Relaxed structures from a DFT study of an O vacancy near the interface of HfO2/SiO2 on Si(110)

They can include metastable forms and reference structures, such as a clean host or a free molecule. Learned potentials proposed many of the starting structures, and made any amorphous part.

A periodic cell (H8Hf68O259Si244, charge +2), relaxed in HSE06:
579
Lattice="10.8885 11.549 0 -10.8885 11.549 0 -0.6497 0.8591 35.8661" pbc="T T T"
Si 2.417 5.868 0.203
Si 2.411 17.429 0.206
Si -2.852 6.007 0.3
Si 1.199 7.921 0.348
Si -4.161 7.982 0.27
Si 6.718 7.983 0.27
Si -8.331 9.876 0.262
Si 2.569 9.873 0.274
Si -2.969 10.046 0.333
Si 7.909 10.048 0.335
Si -2.855 17.562 0.284
Si 1.183 19.479 0.34
Si -4.107 15.521 0.359
Si 6.776 15.523 0.359
Si 1.127 3.953 0.55
Si -4.371 11.934 0.529
Si 6.507 11.94 0.518
Si -2.767 13.607 0.531
Si 8.115 13.607 0.526
Si -8.285 13.695 0.469
Si 2.603 13.7 0.461
Si 1.126 15.507 0.544
Si -9.644 11.787 0.567
Si 1.255 11.783 0.578
Si 3.941 5.969 2.1
Si 3.939 17.523 2.099
Si -5.569 7.915 2.192
Si 5.317 7.913 2.194
Si -6.987 9.805 2.231
Si 3.902 9.804 2.244
Si -1.538 5.986 2.288
Si -0.157 7.926 2.3
Si -1.546 9.862 2.267
Si -5.525 15.622 2.277
Si 5.358 15.623 2.275
Si -1.542 17.535 2.277
Si -0.167 19.477 2.292
Si -1.557 21.413 2.268
Si -1.445 2.105 2.429
Si -5.697 11.761 2.401
Si 5.189 11.764 2.398
Si -6.946 13.733 2.379
Si -1.438 13.654 2.432
Si 3.937 13.734 2.375
Si -0.184 15.612 2.448
Si -0.116 0.178 2.454
Si -0.185 4.06 2.452
Si -0.108 11.727 2.464
Si 2.595 5.989 4.121
Si 2.594 17.541 4.12
Si -2.877 5.999 4.214
Si -4.262 7.898 4.169
Si 1.195 7.895 4.224
Si 6.625 7.896 4.168
Si -8.316 9.797 4.199
Si -2.887 9.813 4.207
Si 2.572 9.798 4.212
Si 7.996 9.815 4.209
Si -4.241 11.738 4.241
Si 6.643 11.739 4.243
Si -4.222 15.623 4.23
Si 6.664 15.624 4.227
Si -2.877 17.547 4.21
Si 1.192 19.445 4.211
Si 1.212 4.09 4.311
Si -9.636 11.737 4.307
Si 1.252 11.737 4.321
Si -8.342 13.709 4.267
Si -2.898 13.672 4.265
Si 2.544 13.71 4.263
Si 7.986 13.672 4.263
Si 1.213 15.642 4.308
Si -1.527 5.986 6.141
Si 3.916 5.977 6.097
Si -5.607 7.891 6.101
Si 5.279 7.891 6.098
Si -6.951 9.813 6.126
Si -1.529 9.809 6.144
Si 3.936 9.813 6.138
Si -5.608 11.747 6.139
Si 5.278 11.747 6.147
Si 3.934 13.684 6.149
Si -5.602 15.61 6.134
Si 5.285 15.61 6.13
Si -1.529 17.535 6.139
Si 3.917 17.528 6.095
Si -0.152 19.442 6.145
Si -1.529 21.36 6.14
Si -1.522 2.127 6.181
Si -0.168 4.065 6.22
Si -0.15 7.893 6.16
Si -0.17 11.74 6.173
Si 10.721 11.741 6.159
Si -6.952 13.685 6.155
Si -1.52 13.678 6.186
Si -0.166 15.616 6.217
Si -2.904 5.979 8.039
Si -4.281 7.885 8.035
Si 6.606 7.887 8.027
Si -9.664 11.741 8.027
Si 1.218 11.738 8.046
Si -2.905 17.53 8.04
Si 1.204 4.046 8.14
Si 2.569 5.962 8.059
Si 1.224 7.901 8.073
Si -8.311 9.818 8.057
Si -2.917 9.803 8.062
Si 2.578 9.82 8.073
Si 7.971 9.805 8.056
Si -4.257 11.748 8.053
Si 6.627 11.746 8.066
Si -8.319 13.678 8.071
Si -2.891 13.674 8.111
Si 2.565 13.674 8.059
Si 7.995 13.672 8.105
Si -4.254 15.597 8.063
Si 1.208 15.596 8.134
Si 6.636 15.595 8.056
Si 2.576 17.511 8.061
Si 1.226 19.448 8.051
Si -1.481 5.992 9.901
Si 5.235 7.878 9.944
Si -0.198 11.716 9.892
Si -1.479 17.542 9.9
Si -0.192 23.269 9.866
Si -1.49 2.112 10.013
Si 3.899 5.929 10.02
Si -5.649 7.881 9.956
Si -0.144 7.911 9.983
Si -6.987 9.818 10.02
Si -1.544 9.805 9.975
Si 3.897 9.817 10.041
Si -5.633 11.74 9.952
Si 5.258 11.742 9.979
Si -7.002 13.678 10.02
Si -1.491 13.663 10.024
Si 3.883 13.672 10
Si -5.599 15.577 9.996
Si 5.293 15.563 9.989
Si 3.909 17.471 10.026
Si -0.142 19.463 9.954
Si -1.54 21.359 9.965
Si -0.174 4.063 10.067
Si -0.173 15.613 10.056
Si -2.835 5.986 11.769
Si -4.201 7.878 11.791
Si 6.692 7.865 11.765
Si -9.769 11.716 11.753
Si -4.228 11.748 11.812
Si 1.109 11.714 11.787
Si -8.531 13.706 11.849
Si 2.347 13.701 11.813
Si -4.057 15.579 11.793
Si 6.84 15.554 11.783
Si -2.802 17.542 11.794
Si 1.218 7.851 11.912
Si -2.848 9.81 11.946
Si 8.016 9.81 11.919
Si 6.656 11.757 11.857
Si 1.247 19.411 11.854
Si 2.524 5.928 11.971
Si -8.359 9.837 11.968
Si 2.505 9.824 11.985
Si -2.835 13.604 11.961
Si 8.097 13.593 11.976
Si 2.524 17.469 11.97
Si 1.017 4.057 12.119
Si 1.008 15.594 12.108
Si 3.817 13.872 13.542
Si 5.353 15.635 13.499
Si -5.531 15.652 13.524
Si -5.721 11.995 13.569
Si 5.138 11.971 13.611
Si -7.06 13.889 13.59
Si -5.527 7.986 13.693
Si 5.364 7.984 13.655
Si -6.772 9.937 13.742
Si -0.185 11.747 13.715
Si -0.153 23.219 13.69
Si -1.664 5.954 13.771
Si 4.045 5.997 13.774
Si -0.118 7.714 13.82
Si 4.086 9.902 13.753
Si -1.597 17.525 13.795
Si 4.045 17.538 13.777
Si -0.071 19.319 13.753
Si -1.423 21.199 13.812
Si -1.388 9.674 13.866
Si -1.668 1.874 14.101
Si -0.466 3.979 14.132
Si -1.764 13.416 14.094
Si -0.493 15.482 14.109
O -9.693 11.775 14.688
O 1.057 12.096 14.797
H -4.953 12.278 14.783
H -2.646 6.149 14.876
H 5.828 12.282 14.867
H -2.579 17.745 14.894
O -4.575 8.26 15.017
O 6.335 8.275 14.951
O -7.609 14.323 15.121
O 3.246 14.31 15.061
O 0.865 19.386 15.142
O -5.28 15.519 15.199
O 5.596 15.478 15.176
O 3.474 5.478 15.266
O 0.725 7.566 15.273
O -2.188 9.344 15.286
O 3.477 17.006 15.272
O -2.149 20.826 15.261
O 3.812 9.651 15.376
O -6.994 9.806 15.384
O 8.251 12.997 15.402
O -2.627 12.942 15.462
O 0.197 15.652 15.633
O 0.198 4.264 15.654
Si 4.06 15.547 15.776
Si -6.81 15.591 15.821
Si -3.66 9.216 15.926
Si 7.255 9.188 15.894
O 6.837 10.752 16.049
O 0.486 10.007 16.071
O -4.139 10.755 16.104
Si -9.694 11.508 16.263
Si 1.147 11.462 16.26
Si 0.878 8.526 16.55
Si 0.952 20.149 16.545
O 0.392 21.667 16.479
Si 7.609 12.077 16.588
Si -3.349 12.075 16.651
Si 3.369 9.87 16.886
Si -7.448 9.959 16.894
O 2.616 11.307 16.903
O -8.253 11.363 16.969
O -10.454 12.698 16.988
O 2.457 20.231 17.141
Si -0.162 4.551 17.182
O 2.358 8.624 17.207
Si -0.211 15.873 17.159
O 7.149 8.493 17.339
O 0.28 12.252 17.326
O -1.533 16.802 17.34
O -1.534 5.416 17.39
O -3.711 8.511 17.389
O 3.968 15.37 17.367
O -6.903 15.508 17.417
O 6.525 12.881 17.516
O -4.434 12.973 17.484
O 8.759 11.574 17.625
O -0.146 8.181 17.742
O 0.039 19.441 17.651
O -2.311 11.502 17.775
O -0.466 3.212 18.032
O 1.005 5.361 17.98
O -0.575 14.526 17.962
O 0.99 16.581 17.993
O 4.448 9.922 18.098
O -6.395 9.976 18.14
Si 0.437 1.935 18.369
Si 0.248 13.278 18.531
O -3.875 17.413 18.625
Si -2.287 17.253 18.667
Si -2.255 5.738 18.77
O -3.862 5.827 18.79
O -8.989 13.853 18.98
Hf -4.132 7.892 19.134
Si 6.503 13.243 19.093
Si -4.461 13.378 19.056
O 1.752 13.66 19.074
O -1.917 18.835 19.064
Hf -4.057 19.459 19.147
O -1.983 7.323 19.241
Hf 3.584 14.972 19.225
Si -0.4 19.455 19.174
Si -0.512 8.083 19.281
O -3.644 14.729 19.297
Hf -7.323 15.313 19.315
O 7.26 14.62 19.356
O -6.189 7.866 19.538
Hf 9.135 11.059 19.461
O -0.144 1.016 19.613
Si 1.218 5.65 19.579
Si -6.795 9.428 19.627
Si 1.153 16.924 19.57
O 4.753 7.924 19.668
Si 4.207 9.5 19.657
Hf -2.153 11.142 19.693
O 4.964 13.43 19.704
O -5.968 13.683 19.684
O 2.803 5.686 19.827
O 2.76 16.969 19.76
O 7.713 9.569 19.889
O -0.418 12.575 19.863
O -0.51 20.884 19.929
O 0.493 7.051 20.021
O -8.327 9.682 20.014
O 7.288 12.098 19.982
O -3.821 12.194 19.975
O 0.526 18.381 19.957
O -1.897 4.91 20.105
O -3.571 9.498 20.128
O -0.719 9.471 20.083
O -1.934 16.536 20.079
O 2.725 9.813 20.18
O 4.943 16.055 20.294
O 0.617 4.401 20.408
O 0.506 15.805 20.52
O -5.925 16.331 20.493
Hf -3.958 4.474 20.704
O 5.232 10.136 20.733
Hf -3.938 16.096 20.692
O -6.045 10.033 20.94
Hf -9.281 13.011 21.012
Hf 4.17 17.91 21.017
O -4.235 18.256 21.004
O 2.958 14.435 21.11
O -7.931 14.525 21.113
Hf 1.512 13.013 21.155
O -4.613 6.456 21.267
Hf 4.446 6.638 21.376
O 9.08 11.176 21.508
Hf 6.932 10.716 21.6
O -7.704 12.039 21.668
O -2.347 10.956 21.781
Hf -0.742 4.423 21.858
O 3.109 12.029 21.874
Hf -6.294 13.663 21.875
Hf -0.823 16.405 21.933
O 3.203 19.456 21.94
O 3.067 7.968 22.047
Hf -8.281 9.989 22.029
Hf -4.345 10.326 22.022
O -10.105 11.2 21.965
O 0.639 11.241 22.034
Hf 4.545 13.628 21.988
O -4.509 14.625 22.049
O 6.356 14.599 22.105
O -1.36 18.832 22.088
Hf 2.497 9.993 22.179
Hf -0.879 20.857 22.175
Hf -0.803 9.586 22.328
O -2.706 4.925 22.439
O -1.96 7.993 22.377
O -2.886 16.576 22.53
O -1.47 2.653 22.606
O -5.274 12.03 22.6
O 5.656 11.995 22.619
O -3.057 20.686 22.573
O 3.436 17.092 22.711
O 0.989 2.198 22.77
O 3.348 5.565 22.783
O -1.379 14.595 22.772
Hf -3.224 18.642 22.83
O 1.026 20.301 22.805
O 0.318 5.67 22.861
O 1.07 13.749 22.939
O 0.637 17.162 22.926
Hf -3.362 6.793 23.002
O -4.644 8.422 23.014
O 0.95 8.773 22.976
O 5.572 7.391 23.099
Hf 10.219 12.282 23.191
Hf 1.76 6.927 23.438
Hf -0.721 12.622 23.439
Hf 1.878 18.568 23.417
O -7.004 10.078 23.729
Hf 7.626 14.224 23.681
O -7.116 14.419 23.685
O 3.837 14.527 23.728
O 3.78 10.015 23.787
Hf -3.304 14.63 23.758
O 8.253 12.317 23.862
O -1.018 21.901 23.85
O -1.101 10.639 23.959
O -2.569 12.762 24.077
O -4.831 5.329 24.231
O -4.403 10.42 24.448
O -4.878 16.309 24.467
Hf -6.856 16.395 24.518
Hf 4.102 16.498 24.48
Hf 4.87 8.468 24.638
Hf -5.885 8.639 24.632
O 6.302 10.084 24.599
Hf 4.99 11.636 24.582
Hf -5.907 11.87 24.586
Hf -8.979 13.867 24.7
O 3.588 18.719 24.663
O -2.406 6.59 24.784
O 3.332 7.085 24.82
O 6.056 13.404 24.765
O -4.829 13.557 24.821
Hf 2.006 13.941 24.807
O -2.519 18.283 24.757
O -10.651 12.654 24.964
O 0.255 12.832 25.133
O 2.092 4.309 25.214
O 0.713 6.813 25.338
O -7.763 12.37 25.261
O 3.191 12.377 25.276
O 2.186 15.939 25.273
O 0.834 18.426 25.323
Hf 8.319 10.494 25.383
O -3.039 3.556 25.473
Hf -2.548 10.691 25.515
O -2.923 15.169 25.692
Hf -3.679 5.507 26.036
O -4.852 7.253 26.021
O -1.23 9.216 25.968
O -5.017 18.677 26.02
O -1.142 20.738 26.028
Hf -1.044 7.357 26.147
Hf -3.711 17.059 26.079
Hf -0.994 18.871 26.081
O 8.933 12.002 26.428
O -6.272 9.348 26.529
O 3.916 5.429 26.646
O 4.52 9.267 26.607
O 5.322 11.841 26.642
O -5.615 11.881 26.623
O -1.89 12.129 26.606
O 4.004 17.064 26.614
Hf 6.45 13.882 26.722
Hf 1.789 5.704 26.79
Hf -4.405 13.968 26.775
Hf 1.832 17.308 26.844
O -9.29 13.651 26.853
O 1.701 13.681 26.944
O 7.382 9.854 27.045
Hf -10.958 12.079 27.035
O -3.516 9.972 27.092
Hf -0.002 12.17 27.167
O -6.45 14.169 27.204
O 4.455 14.167 27.196
O 6.285 15.83 27.344
O -2.224 17.74 27.326
O -2.29 6.191 27.361
Hf -6.311 7.425 27.437
O -9.114 10.884 27.369
O 1.799 10.901 27.426
Hf -7.632 12.424 27.418
Hf 4.468 7.37 27.491
Hf 3.323 12.395 27.453
O -4.629 15.876 27.469
O 2.568 19.195 27.546
O 0.155 4.732 27.56
O 2.46 7.574 27.594
O 0.249 16.257 27.585
Hf 5.759 10.219 27.929
O 0.032 18.934 27.918
O -0.096 7.478 27.997
Hf -5.148 10.336 27.957
Hf 1.161 9.088 28.304
Hf 1.182 20.628 28.256
O -0.416 1.786 28.444
Hf 4.505 15.8 28.435
O 2.46 4.595 28.46
O -0.441 10.514 28.516
O -4.046 13.122 28.503
O 6.888 13.287 28.51
Hf -6.492 15.769 28.451
O 2.577 16.201 28.488
O -0.448 22.018 28.481
O -0.307 13.402 28.593
Hf 1.027 3.093 28.685
Hf 1.155 14.685 28.767
O 5.374 8.527 28.949
O -5.532 8.611 28.927
Hf -1.092 5.725 29.018
O -6.612 11.509 29.012
O 4.371 11.485 29.03
Hf -1.046 17.258 28.99
O 5.043 17.685 28.982
O -6.006 17.649 29.055
O -8.245 13.454 29.248
O 2.732 13.438 29.297
O 8.097 11.369 29.596
O -2.792 11.311 29.73
O -2.556 16.196 29.71
O -2.614 4.681 29.753
Si -1.346 22.236 29.829
Si -1.308 10.694 29.892
Si -3.556 12.717 29.983
Si 7.378 12.774 29.95
O 0.208 4.373 30.132
O 1.808 8.986 30.086
O 1.777 20.512 30.06
O 0.278 15.979 30.163
O -6.188 14.882 30.332
O 4.768 14.902 30.31
O -1.708 20.79 30.345
O -1.543 9.22 30.398
Hf -5.477 7.287 30.629
Hf 4.183 12.733 30.633
Hf -6.78 12.75 30.614
O -2.552 13.78 30.625
O 8.399 13.802 30.628
O -1.117 18.378 30.601
O -1.127 6.786 30.67
Hf 5.375 7.247 30.672
O -0.395 11.55 30.895
O -4.857 12.472 30.897
O 6.108 12.507 30.9
O -0.446 23.079 30.86
O -3.622 7.663 30.997
O -3.642 19.105 31.037
Si -2.674 3.793 31.097
Si -2.68 15.332 31.062
Si -2.059 7.961 31.239
Si -2.091 19.501 31.208
O -6.867 8.43 31.364
O 4.033 8.443 31.414
Si 2.439 8.53 31.527
Si 2.429 20.059 31.494
O 0.447 2.348 31.639
O 0.471 13.927 31.638
Si 0.09 3.932 31.715
Si 0.096 15.505 31.728
Si -5.67 15.629 31.736
Si 5.247 15.645 31.727
O -6.046 17.171 31.728
O 4.902 17.195 31.673
O 1.834 7.089 31.933
O -4.068 15.515 31.853
O 6.838 15.486 31.914
O 1.835 18.618 31.92
O -1.455 4.136 32.124
O -7.584 11.82 32.127
Si -11.095 12.48 32.133
O -1.464 15.678 32.094
O 3.371 11.806 32.151
Si -0.161 12.511 32.157
O 1.153 4.699 32.647
O 2.02 21.101 32.638
O 2.018 9.577 32.661
O 1.139 16.251 32.696
O -1.896 8.347 32.792
O -6.42 14.663 32.82
O 4.454 14.698 32.802
O -1.874 19.909 32.752
O -1.553 12.708 32.943
O 9.298 12.686 32.932
Si -8.592 11.057 33.143
O -10.01 11.813 33.1
O 0.941 11.874 33.125
Si 1.319 6.231 33.195
Si 2.338 11.076 33.165
Si 1.318 17.793 33.203
O -0.159 6.642 33.658
O -0.162 18.21 33.656
Si -1.286 7.687 34.114
Si -1.293 19.257 34.092
Si 4.379 14.636 34.444
O 2.292 6.439 34.488
Si -1.905 12.714 34.518
Si 8.977 12.712 34.513
Si -6.507 14.619 34.459
O 2.293 18.015 34.491
O -8.136 10.952 34.7
O 2.784 10.954 34.724
O -2.439 6.887 34.907
H -5.71 8.805 34.944
H 5.168 8.807 34.945
O -2.709 11.349 34.88
O 8.185 11.346 34.894
O -2.713 14.057 34.938
O 8.168 14.054 34.935
O -8.051 14.63 34.928
O 2.837 14.64 34.92
O -5.743 15.968 34.949
O 5.144 15.983 34.94
O -2.457 18.465 34.879
O -0.602 8.838 35.016
O -5.828 13.251 35.003
O 5.06 13.266 34.986
O -0.612 20.403 35.003
O -0.489 1.248 35.23
H -0.462 4.647 35.271
O -0.494 12.778 35.254
H -0.467 16.206 35.27
